Relaxed crystal structures

Mo3Ir3Si (P63/m), relaxed in r2SCAN+rVV10:
{"group": "P6_3/m", "cell": {"a": 7.27, "c": 4.405}, "sites": [["Si", "2c", "1/3", "2/3", 0.25], ["Ir", "6h", 0.0528, 0.2387, 0.25], ["Mo", "6h", 0.4766, 0.3701, 0.25]]}

Mo3Ir3Pt (P63/m), relaxed in r2SCAN+rVV10:
{"group": "P6_3/m", "cell": {"a": 7.348, "c": 4.395}, "sites": [["Pt", "2c", "1/3", "2/3", 0.25], ["Ir", "6h", 0.0426, 0.2341, 0.25], ["Mo", "6h", 0.4658, 0.3767, 0.25]]}

Mo3AsTe3 (P63/m), relaxed in r2SCAN+rVV10:
{"group": "P6_3/m", "cell": {"a": 10.173, "c": 3.463}, "sites": [["As", "2c", "1/3", "2/3", 0.25], ["Mo", "6h", 0.5057, 0.1209, 0.25], ["Te", "6h", 0.3221, 0.2765, 0.25]]}

Mo3As4 (P63/m), relaxed in r2SCAN+rVV10:
{"group": "P6_3/m", "cell": {"a": 9.788, "c": 3.276}, "sites": [["As", "2c", "1/3", "2/3", 0.25], ["Mo", "6h", 0.4882, 0.1157, 0.25], ["As", "6h", 0.343, 0.2789, 0.25]]}

Mo3Ir3Ga (P63/m), relaxed in r2SCAN+rVV10:
{"group": "P6_3/m", "cell": {"a": 7.32, "c": 4.41}, "sites": [["Ga", "2c", "1/3", "2/3", 0.25], ["Ir", "6h", 0.0476, 0.2344, 0.25], ["Mo", "6h", 0.475, 0.3694, 0.25]]}

Mo3OsIr3 (P63/m), relaxed in r2SCAN+rVV10:
{"group": "P6_3/m", "cell": {"a": 7.338, "c": 4.377}, "sites": [["Os", "2c", "1/3", "2/3", 0.25], ["Ir", "6h", 0.0489, 0.2364, 0.25], ["Mo", "6h", 0.4662, 0.3754, 0.25]]}

Mo3Ir3Pd (P63/m), relaxed in r2SCAN+rVV10:
{"group": "P6_3/m", "cell": {"a": 7.335, "c": 4.395}, "sites": [["Pd", "2c", "1/3", "2/3", 0.25], ["Ir", "6h", 0.0425, 0.2352, 0.25], ["Mo", "6h", 0.4669, 0.3758, 0.25]]}

Mo3SiAs3 (P63/m), relaxed in r2SCAN+rVV10:
{"group": "P6_3/m", "cell": {"a": 9.78, "c": 3.252}, "sites": [["Si", "2c", "1/3", "2/3", 0.25], ["Mo", "6h", 0.489, 0.1238, 0.25], ["As", "6h", 0.3485, 0.2865, 0.25]]}
